Relaxed point defects in HfZr4N5 (I4/m)

Each is one defect in a periodic cell, named by the atoms that it adds and removes. Nearby atoms may have rearranged, and its site needn't be the most stable one. Unless it was free, the lattice is the bulk crystal's, which may come from another functional.

One interstitial H atom (HHf4N20Zr16), relaxed in r2SCAN with the lattice free:
41
Lattice="0 -7.2471 4.586 7.2471 -7.2471 9.1721 0 14.4942 0" pbc="T T T"
Hf 0.009 7.24 0.02
Zr 0.735 -2.203 2.305
N 0.036 -0.011 2.309
N 1.525 2.881 2.301
Zr 0.74 5.05 2.302
N 0.008 7.237 2.309
N 1.518 10.14 2.297
Zr 1.459 -4.351 4.594
N 0.755 -2.132 4.595
Zr 2.935 -1.434 4.583
Zr 1.453 2.9 4.591
N 0.743 5.109 4.599
Zr 2.93 5.787 4.58
Hf 0.035 7.234 4.606
N 2.163 7.956 4.616
N 2.062 0.751 4.666
N 4.407 -5.673 6.817
N 2.884 5.652 6.817
Zr 2.222 -6.547 6.9
Hf 3.649 -3.621 6.877
N 2.926 -1.494 6.866
Zr 5.095 -0.726 6.902
Zr 2.196 0.705 6.902
N 4.365 1.473 6.866
Hf 3.643 3.6 6.877
Zr 5.069 6.526 6.9
H 3.646 -7.257 8.034
Zr 4.356 -5.834 9.169
N 6.537 -5.136 9.181
N 3.645 -3.648 9.173
Zr 5.833 -2.917 9.181
N 5.129 -0.73 9.202
Zr 4.362 1.439 9.166
N 6.549 2.118 9.185
N 3.646 3.627 9.173
Zr 5.838 4.326 9.177
N 5.23 -8.019 9.252
N 5.774 -10.161 11.469
Zr 6.552 -5.071 11.474
N 5.767 -2.901 11.473
Zr 6.556 2.182 11.478

One interstitial F atom (FHf8N40Zr32), relaxed in r2SCAN with the lattice free:
81
Lattice="-7.2585 7.2585 0 0 -7.2585 -9.1926 -14.5171 -14.5171 -18.3853" pbc="T T T"
N -16.017 -17.439 -25.291
Zr -19.593 -13.811 -25.282
N -13.802 -16.661 -22.994
N -16.651 -15.247 -22.985
Hf -14.521 -14.524 -22.987
Zr -17.437 -13.073 -23.017
Zr -20.332 -11.612 -23.008
N -17.353 -12.853 -20.836
N -11.602 -16.007 -20.697
N -14.523 -14.532 -20.694
Zr -12.341 -13.823 -20.712
Zr -15.234 -12.341 -20.703
Hf -18.154 -10.87 -20.698
N -16.008 -10.176 -20.7
Zr -21.053 -9.459 -20.691
Hf -14.491 -14.523 -18.395
N -12.369 -13.817 -18.396
Zr -10.186 -13.078 -18.381
N -15.244 -12.393 -18.39
Zr -13.08 -11.625 -18.402
Zr -15.96 -10.173 -18.402
N -13.797 -9.405 -18.39
Zr -18.854 -8.72 -18.381
N -16.671 -7.981 -18.396
Hf -14.549 -7.275 -18.395
Zr -7.981 -12.35 -16.105
N -13.023 -11.617 -16.099
Hf -10.887 -10.898 -16.106
N -8.746 -10.185 -16.092
Zr -13.807 -9.452 -16.084
N -11.61 -8.768 -16.108
Zr -16.706 -7.987 -16.089
N -14.529 -7.269 -16.092
Zr -12.346 -6.557 -16.076
N -17.433 -5.779 -16.101
N -10.891 -10.89 -13.808
Zr -8.713 -10.179 -13.795
N -6.548 -9.415 -13.808
Zr -11.608 -8.713 -13.811
N -9.4 -7.986 -13.799
Hf -7.261 -7.274 -13.794
N -12.382 -6.553 -13.799
Zr -10.174 -5.826 -13.811
N -15.234 -5.124 -13.808
Zr -13.069 -4.36 -13.795
N -4.429 -8.944 -11.644
Zr -5.166 -6.494 -11.568
Zr -9.441 -7.974 -11.519
N -7.259 -7.266 -11.501
N -10.179 -5.791 -11.504
Zr -7.988 -5.08 -11.498
N -13.032 -4.363 -11.508
Hf -10.886 -3.669 -11.505
N -8.756 -2.917 -11.51
Zr -13.807 -2.198 -11.511
F -3.632 -7.27 -10.354
N -7.984 -5.128 -9.2
Zr -5.819 -4.354 -9.197
N -10.895 -3.637 -9.206
Zr -8.704 -2.927 -9.197
N -6.539 -2.152 -9.2
N -5.307 -6.473 -9.064
Zr -2.857 -5.736 -9.139
Zr -11.666 -1.544 -9.139
N -9.216 -0.807 -9.064
Zr -0.717 -5.087 -6.892
N -5.777 -4.354 -6.899
Hf -3.637 -3.641 -6.913
Zr -6.542 -2.189 -6.912
N -4.349 -1.502 -6.908
Zr -9.436 -0.724 -6.883
N -7.253 -0.011 -6.899
N -10.172 1.487 -6.915
Zr -1.45 -2.927 -4.623
Zr -4.345 -1.466 -4.632
N -5.131 0.708 -4.599
N -7.98 2.122 -4.609
N -10.891 3.61 -4.616
Zr -2.099 -0.786 -2.376
N -5.767 2.895 -2.317
N -3.629 3.615 -0.014

One interstitial O atom (Hf8N40OZr32), relaxed in r2SCAN with the lattice free:
81
Lattice="-7.2608 7.2608 0 0 -7.2608 -9.1854 -14.5215 -14.5215 -18.3707" pbc="T T T"
N -16.016 -17.437 -25.268
Zr -19.592 -13.802 -25.268
N -13.803 -16.658 -22.967
Hf -14.53 -14.521 -22.961
Zr -17.441 -13.07 -22.999
Zr -20.333 -11.606 -22.983
N -16.651 -15.244 -22.95
N -17.336 -12.82 -20.84
N -11.607 -16.003 -20.671
N -14.533 -14.53 -20.671
Zr -12.331 -13.816 -20.687
Zr -15.232 -12.333 -20.68
Hf -18.16 -10.863 -20.678
N -16.007 -10.166 -20.681
Zr -21.057 -9.449 -20.666
Hf -14.49 -14.514 -18.372
N -12.369 -13.805 -18.379
Zr -10.182 -13.081 -18.362
N -15.255 -12.388 -18.368
Zr -13.076 -11.616 -18.384
Zr -15.964 -10.169 -18.384
N -13.785 -9.397 -18.368
Zr -18.858 -8.704 -18.362
N -16.67 -7.98 -18.379
Hf -14.55 -7.272 -18.372
Zr -7.976 -12.345 -16.084
N -13.024 -11.609 -16.082
Hf -10.887 -10.882 -16.088
N -8.741 -10.18 -16.073
Zr -13.807 -9.445 -16.067
N -11.61 -8.761 -16.1
Zr -16.708 -7.983 -16.083
N -14.532 -7.263 -16.07
Zr -12.343 -6.553 -16.05
N -17.433 -5.768 -16.085
N -10.89 -10.88 -13.795
Zr -8.712 -10.176 -13.781
N -6.547 -9.41 -13.791
Zr -11.61 -8.704 -13.782
N -9.395 -7.98 -13.779
N -12.384 -6.545 -13.779
Zr -10.169 -5.821 -13.782
N -15.233 -5.114 -13.791
Zr -13.067 -4.349 -13.781
N -4.443 -8.966 -11.655
Zr -9.448 -7.97 -11.502
N -7.246 -7.255 -11.486
Zr -5.106 -6.516 -11.506
N -10.172 -5.782 -11.486
Zr -7.983 -5.076 -11.481
N -13.033 -4.359 -11.495
Hf -10.88 -3.662 -11.493
N -8.755 -2.897 -11.496
Zr -13.808 -2.191 -11.494
O -3.629 -7.262 -10.34
Zr -2.882 -5.785 -9.173
N -7.986 -5.119 -9.184
Zr -5.818 -4.344 -9.185
N -10.897 -3.619 -9.193
Zr -8.7 -2.92 -9.185
N -6.532 -2.145 -9.184
Zr -11.636 -1.479 -9.173
N -5.332 -6.448 -9.024
N -9.186 -0.816 -9.024
Zr -0.711 -5.08 -6.882
N -5.777 -4.345 -6.888
Hf -3.631 -3.643 -6.903
Zr -6.542 -2.179 -6.898
N -4.346 -1.496 -6.9
Zr -9.436 -0.711 -6.865
N -7.247 -0.001 -6.884
N -10.169 1.498 -6.914
N -3.628 -3.644 -4.61
Zr -1.446 -2.919 -4.612
Zr -4.338 -1.455 -4.629
Hf -7.249 -0.004 -4.591
N -5.128 0.719 -4.579
N -7.976 2.133 -4.597
Zr -2.151 -0.748 -2.321
N -5.764 2.894 -2.311
N -3.622 3.616 -0.008

One interstitial C atom (CHf8N40Zr32), relaxed in r2SCAN with the lattice free:
81
Lattice="-7.2262 7.2262 0 0 -7.2262 -9.2724 -14.4525 -14.4524 -18.5448" pbc="T T T"
N -15.947 -17.341 -25.531
Zr -19.487 -13.718 -25.452
N -13.74 -16.621 -23.279
N -16.634 -15.172 -23.278
Zr -17.362 -13.005 -23.212
Zr -20.244 -11.56 -23.193
C -14.463 -14.449 -21.489
N -11.578 -15.926 -20.873
Zr -12.354 -13.744 -20.891
N -17.348 -12.972 -20.873
Zr -15.168 -12.34 -20.891
Hf -18.076 -10.836 -20.874
N -15.941 -10.166 -20.885
Zr -20.983 -9.332 -20.891
N -14.463 -14.449 -20.186
Zr -10.13 -13.004 -18.565
N -18.076 -10.836 -18.563
Zr -15.908 -10.117 -18.565
N -13.757 -9.354 -18.584
N -16.593 -7.929 -18.584
N -12.305 -13.73 -18.495
N -15.181 -12.291 -18.495
Zr -13.023 -11.561 -18.544
Zr -18.801 -8.663 -18.544
N -14.463 -7.223 -16.374
Zr -7.968 -12.254 -16.303
Zr -13.731 -9.418 -16.303
N -11.571 -8.707 -16.259
Zr -16.658 -7.955 -16.303
Zr -12.267 -6.491 -16.302
N -17.355 -5.739 -16.259
N -12.977 -11.55 -16.221
Hf -10.85 -10.836 -16.245
N -8.722 -10.122 -16.221
Hf -14.463 -7.223 -14.173
N -12.291 -6.5 -14.006
N -15.185 -5.052 -14.006
N -10.85 -10.836 -13.922
Zr -8.681 -10.112 -13.92
N -6.531 -9.354 -13.89
Zr -11.563 -8.667 -13.94
N -9.368 -7.928 -13.89
Hf -7.236 -7.223 -13.879
Zr -10.126 -5.778 -13.92
Zr -13.018 -4.323 -13.94
N -4.294 -8.701 -11.613
Zr -9.439 -7.932 -11.603
N -7.236 -7.223 -11.606
Zr -5.034 -6.514 -11.603
N -10.179 -5.745 -11.613
Zr -7.946 -5.02 -11.603
N -12.986 -4.338 -11.601
Hf -10.85 -3.61 -11.602
N -8.713 -2.882 -11.601
Zr -13.753 -2.2 -11.603
Hf -7.236 -7.223 -9.342
N -5.106 -6.518 -9.311
Zr -2.898 -5.783 -9.271
N -7.942 -5.092 -9.311
Zr -5.791 -4.33 -9.292
N -10.85 -3.61 -9.29
Zr -8.676 -2.885 -9.271
Zr -11.569 -1.442 -9.292
N -6.518 -2.155 -9.223
N -9.394 -0.716 -9.223
Hf -7.236 0.003 -8.965
N -5.752 -4.331 -6.986
Hf -3.623 -3.61 -6.972
Zr -0.741 -5.021 -6.907
Zr -6.506 -2.199 -6.907
N -4.338 -1.483 -6.949
Zr -9.439 -0.728 -6.907
N -10.135 1.489 -6.949
N -7.236 0.003 -6.81
Zr -1.454 -2.896 -4.667
N -3.623 -3.61 -4.65
Zr -4.347 -1.442 -4.648
N -5.105 0.708 -4.618
N -7.941 2.135 -4.618
Zr -2.119 -0.703 -2.346
N -5.758 2.946 -2.34

One interstitial Be atom (BeHf8N40Zr32), relaxed in r2SCAN with the lattice free:
81
Lattice="-7.2695 -7.2496 -0.0318 0.0255 -7.2349 9.1835 -14.6133 14.4931 -18.3889" pbc="T T T"
N -17.542 8.698 -16.156
Zr -13.911 12.292 -16.075
N -15.14 9.305 -13.948
Zr -18.937 5.79 -13.814
N -16.731 6.484 -13.833
Hf -14.606 7.239 -13.812
Zr -13.114 10.149 -13.793
N -10.957 10.861 -13.782
N -20.329 2.91 -11.5
Hf -18.203 3.614 -11.507
N -16.053 4.281 -11.524
Zr -13.887 5.071 -11.512
Zr -16.767 6.457 -11.496
N -14.551 7.232 -11.492
Zr -12.383 7.955 -11.518
N -10.22 8.74 -11.485
N -19.737 0.715 -9.237
Zr -17.505 1.43 -9.236
N -15.301 2.122 -9.228
Zr -13.135 2.884 -9.198
N -18.225 3.628 -9.228
N -10.968 3.644 -9.16
Zr -16.047 4.329 -9.22
N -13.876 5.099 -9.198
Zr -11.671 5.818 -9.162
N -9.448 6.522 -9.2
Zr -15.293 2.176 -6.955
N -18.943 -1.504 -6.914
Zr -16.758 -0.736 -6.937
N -14.572 -0.015 -6.928
Zr -12.39 0.7 -6.911
N -10.219 1.473 -6.866
N -13.08 2.896 -6.903
Hf -10.944 3.61 -6.904
N -8.8 4.318 -6.897
Zr -6.583 5.051 -6.884
Zr -16.038 -2.925 -4.639
N -13.855 -2.156 -4.625
Zr -11.648 -1.432 -4.626
N -9.425 -0.789 -4.608
N -12.439 0.704 -4.631
Zr -10.22 1.432 -4.585
N -8.011 2.122 -4.599
Zr -5.843 2.877 -4.619
Zr -15.269 -5.092 -2.325
N -13.124 -4.318 -2.334
Zr -6.537 -2.167 -2.31
N -11.687 -1.46 -2.291
Zr -9.511 -0.704 -2.321
N -7.336 -0.021 -2.303
Zr -5.148 0.688 -2.294
Be -2.9 1.494 -2.332
Hf -11.033 -3.544 -2.23
N -8.646 -2.712 -2.158
N -12.433 -6.549 -0.007
Zr -10.191 -5.818 0.042
N -7.954 -5.109 0.016
Zr -5.807 -4.342 -0.004
Zr -8.743 -2.904 -0.004
N -6.551 -2.14 -0.004
Zr -4.341 -1.434 -0.018
N -2.134 -0.746 0.033
Hf -7.29 -0.014 -0.006
Hf -0.017 -0.023 0.017
N -11.64 -8.739 2.247
Zr -9.467 -7.994 2.291
N -7.288 -7.267 2.276
Zr -5.109 -6.548 2.268
Zr -8.001 -5.091 2.284
N -5.797 -4.353 2.278
Hf -3.637 -3.623 2.253
N -1.501 -2.931 2.344
N -3.825 -3.537 4.4
Zr -2.95 -5.876 4.458
N -6.59 -9.42 4.577
Hf -7.288 -7.284 4.578
N -5.157 -6.561 4.551
Zr -8.808 -10.308 4.696
N -9.595 -11.848 5.933
Zr -7.846 -12.335 6.913
N -4.338 -8.763 6.868

One interstitial Li atom (Hf8LiN40Zr32), relaxed in r2SCAN with the lattice free:
81
Lattice="-7.2405 7.2413 -0.0006 7.2425 0.0028 -9.1969 14.4804 -14.4818 -18.3931" pbc="T T T"
N 18.818 -12.987 -25.292
Hf 18.096 -10.859 -25.308
Zr 15.198 -9.414 -25.292
N 15.193 -9.368 -23.059
Zr 15.923 -11.593 -23.008
N 18.097 -10.862 -23.003
N 12.349 -7.952 -22.994
Hf 14.473 -7.232 -23.009
Zr 11.568 -5.794 -22.995
Zr 15.099 -9.588 -20.86
N 15.98 -11.613 -20.703
N 12.95 -10.151 -20.697
Zr 12.308 -7.947 -20.7
Zr 9.412 -6.515 -20.7
N 11.568 -5.751 -20.704
N 13.761 -12.349 -18.408
Zr 13.032 -10.145 -18.402
Zr 10.146 -8.684 -18.408
N 12.309 -7.96 -18.396
N 9.362 -6.521 -18.398
Zr 11.555 -5.783 -18.409
Zr 8.675 -4.329 -18.408
N 10.864 -3.644 -18.404
N 7.969 -2.095 -18.441
Hf 14.322 -7.166 -18.228
N 10.13 -8.73 -16.108
Zr 12.28 -7.96 -16.085
N 7.24 -7.239 -16.109
Zr 9.403 -6.518 -16.091
N 11.563 -5.75 -16.104
Zr 6.516 -5.063 -16.11
N 8.723 -4.324 -16.116
Hf 10.863 -3.62 -16.096
N 5.74 -2.905 -16.102
Zr 7.947 -2.174 -16.105
N 7.236 -0.004 -16.053
N 9.36 -6.527 -13.862
Zr 10.138 -8.689 -13.804
N 6.518 -5.102 -13.811
Zr 8.678 -4.316 -13.814
Zr 5.787 -2.9 -13.797
N 7.949 -2.127 -13.801
N 5.095 -0.712 -13.791
Hf 7.235 -0.004 -13.832
Zr 4.325 1.449 -13.81
Zr 2.235 0.889 -11.668
N 7.275 -7.271 -11.488
Zr 6.517 -5.074 -11.512
N 8.714 -4.292 -11.509
Hf 3.618 -3.61 -11.504
N 5.744 -2.901 -11.506
Zr 7.949 -2.184 -11.501
N 2.861 -1.469 -11.47
Zr 5.057 -0.714 -11.506
N 7.239 -0.005 -11.508
N 4.358 1.501 -11.498
Li 1.448 -0.745 -10.381
N 2.102 0.674 -9.256
N 6.509 -5.076 -9.207
Zr 5.803 -2.91 -9.211
N 5.145 -0.701 -9.211
Hf 7.23 0.003 -9.204
Zr 4.325 1.449 -9.197
Zr 1.444 2.901 -9.209
N 3.612 3.626 -9.208
N 0.717 5.109 -9.202
Zr 3.066 -1.503 -9.049
Zr 5.074 -0.712 -6.906
Zr 2.179 0.718 -6.911
Zr -0.729 2.176 -6.896
N 1.483 2.903 -6.916
N -1.483 4.337 -6.902
N 2.894 -1.486 -6.847
N 3.614 -3.613 -4.616
Zr 2.9 -1.438 -4.623
N 2.125 0.711 -4.603
N -0.725 2.123 -4.61
Zr -1.449 4.333 -4.61
Zr -0.729 2.164 -2.315
Hf -3.617 3.641 -2.311
N -4.338 5.764 -2.317

One interstitial Zn atom (Hf8N40ZnZr32), relaxed in r2SCAN with the lattice free:
81
Lattice="-7.2905 -7.2716 0.0169 0.015 -7.2652 -9.2049 14.6297 -14.5489 -18.4188" pbc="T T T"
Zr 6.604 -26.919 -25.321
N 10.253 -23.347 -25.263
Zr 5.85 -24.751 -23.025
N 8.033 -23.971 -23.012
N 9.472 -21.1 -23.03
Zr 11.703 -20.401 -23.029
Zn 2.919 -23.356 -20.771
Zr 5.302 -22.535 -20.741
N 7.387 -21.812 -20.737
Zr 9.533 -21.114 -20.741
Zr 6.617 -19.615 -20.73
N 8.819 -18.955 -20.731
Hf 11.032 -18.381 -20.739
N 13.174 -17.484 -20.736
N 3.597 -22.001 -19.684
Zr 4.347 -20.478 -18.492
N 6.575 -19.7 -18.414
Zr 8.8 -18.918 -18.437
N 3.676 -18.229 -18.424
Zr 5.849 -17.493 -18.421
N 8.002 -16.721 -18.378
Zr 10.193 -16.053 -18.258
N 12.693 -15.361 -18.262
N 1.963 -21.009 -18.247
N 2.952 -16.055 -16.205
N 11.681 -13.077 -16.17
Zr -0.698 -19.643 -16.114
N 1.51 -18.912 -16.102
Hf 3.665 -18.232 -16.14
N 5.804 -17.485 -16.125
Zr 8.015 -16.755 -16.094
Zr 5.123 -15.291 -16.125
N 7.302 -14.561 -16.117
Zr 9.505 -13.839 -16.093
Zr 2.947 -16.002 -14.01
N 3.681 -18.232 -13.862
Zr -1.456 -17.479 -13.81
N 0.708 -16.72 -13.848
N 5.207 -15.262 -13.846
Hf 0.034 -14.568 -13.809
Hf 7.321 -14.548 -13.834
N 2.139 -13.799 -13.841
Zr 4.363 -13.112 -13.841
N 6.601 -12.408 -13.833
Zr 8.792 -11.619 -13.811
N 4.474 -12.866 -11.678
N -4.357 -16.038 -11.5
Zr -2.187 -15.28 -11.528
N -0.033 -14.535 -11.505
Zr 2.12 -13.693 -11.528
Zr -0.724 -12.352 -11.509
N 1.471 -11.584 -11.542
Hf 3.643 -10.9 -11.513
N 5.727 -10.205 -11.52
Zr 7.866 -9.551 -11.531
N -5.126 -13.825 -9.216
Zr -2.929 -13.121 -9.185
N -0.727 -12.406 -9.202
Zr 1.454 -11.621 -9.2
N -3.63 -10.944 -9.163
Zr -1.455 -10.196 -9.212
N 0.723 -9.429 -9.215
Zr 2.932 -8.722 -9.226
N 5.149 -8.016 -9.224
Hf 0.045 -7.263 -9.202
Hf 7.284 -7.301 -9.221
N -5.795 -11.638 -6.92
Hf -3.635 -10.924 -6.896
N -1.494 -10.205 -6.904
Zr 0.72 -9.481 -6.925
Zr -2.184 -7.986 -6.878
N 0.014 -7.282 -6.901
Zr 2.192 -6.556 -6.933
N 4.372 -5.801 -6.917
N -3.65 -10.922 -4.609
Zr -4.374 -8.728 -4.594
N -2.135 -8.011 -4.61
N -0.728 -5.145 -4.616
Zr 1.451 -4.353 -4.643
N -2.888 -5.878 -2.292
Zr 0.73 -2.192 -2.308

One interstitial B atom (BHf8N40Zr32), relaxed in r2SCAN with the lattice free:
81
Lattice="-7.2367 7.2637 -0.0374 7.2187 0.0293 -9.169 14.4062 -14.5001 -18.3163" pbc="T T T"
N 18.765 -13.005 -25.219
Zr 15.131 -9.404 -25.202
N 12.296 -7.959 -22.95
Zr 11.504 -5.783 -22.986
Zr 15.87 -11.59 -22.923
N 15.141 -9.369 -22.926
N 11.504 -5.778 -20.686
N 15.902 -11.573 -20.638
N 12.969 -10.13 -20.633
Zr 15.166 -9.414 -20.644
Zr 12.233 -7.983 -20.635
N 14.419 -7.273 -20.639
Zr 9.365 -6.49 -20.638
Hf 10.798 -3.623 -20.648
Hf 7.182 -7.213 -18.365
Zr 11.524 -5.802 -18.353
Zr 8.642 -4.338 -18.383
N 7.931 -2.121 -18.378
N 13.716 -12.357 -18.342
N 10.843 -10.867 -18.316
Zr 13.005 -10.172 -18.338
Zr 10.093 -8.687 -18.342
N 12.309 -7.976 -18.342
N 9.332 -6.53 -18.347
Zr 12.273 -7.96 -16.056
N 7.208 -7.247 -16.066
Zr 9.393 -6.523 -16.071
Zr 6.5 -5.07 -16.086
N 8.709 -4.323 -16.093
N 5.734 -2.901 -16.081
Zr 7.953 -2.168 -16.079
Hf 10.831 -10.876 -16.039
N 10.114 -8.74 -16.046
N 11.557 -5.756 -16.048
Hf 7.213 -7.259 -13.777
N 9.349 -6.551 -13.786
N 6.475 -5.133 -13.812
Zr 8.673 -4.336 -13.792
N 3.587 -3.621 -13.787
Zr 5.766 -2.91 -13.791
N 7.93 -2.087 -13.81
N 5.08 -0.692 -13.798
Zr 4.303 1.489 -13.783
Zr 10.123 -8.705 -13.75
N 5.572 -2.828 -11.615
Zr 7.99 -2.029 -11.553
Zr 6.42 -5.179 -11.545
N 2.889 -1.511 -11.498
Zr 5.025 -0.689 -11.499
Zr 2.18 0.72 -11.516
N 4.347 1.509 -11.483
B 8.644 -4.316 -11.429
N 7.57 -3.779 -10.579
Zr 5.965 -2.994 -9.321
N 3.674 -3.621 -9.2
Zr 2.924 -1.462 -9.201
N 5.132 -0.76 -9.203
Hf -0.007 -0.013 -9.196
N 2.154 0.68 -9.178
Zr 4.357 1.471 -9.192
Zr 1.542 2.843 -9.085
N 0.791 5.321 -9.082
N 6.44 -5.296 -9.049
N -1.463 4.339 -6.987
Hf 3.649 -3.646 -6.923
N 2.92 -1.513 -6.913
Zr 5.082 -0.74 -6.911
N 0.005 -0.019 -6.909
Zr 2.193 0.69 -6.88
Zr -0.711 2.181 -6.886
N 1.524 2.909 -6.861
N -3.597 3.64 -4.66
Zr 2.93 -1.458 -4.626
Hf -0.011 0.01 -4.631
N 2.14 0.705 -4.59
N -0.709 2.139 -4.613
Zr -1.423 4.342 -4.617
N -0.002 0.038 -2.335
Zr -0.699 2.198 -2.329
Hf -3.583 3.618 -2.34
N -4.307 5.803 -2.35
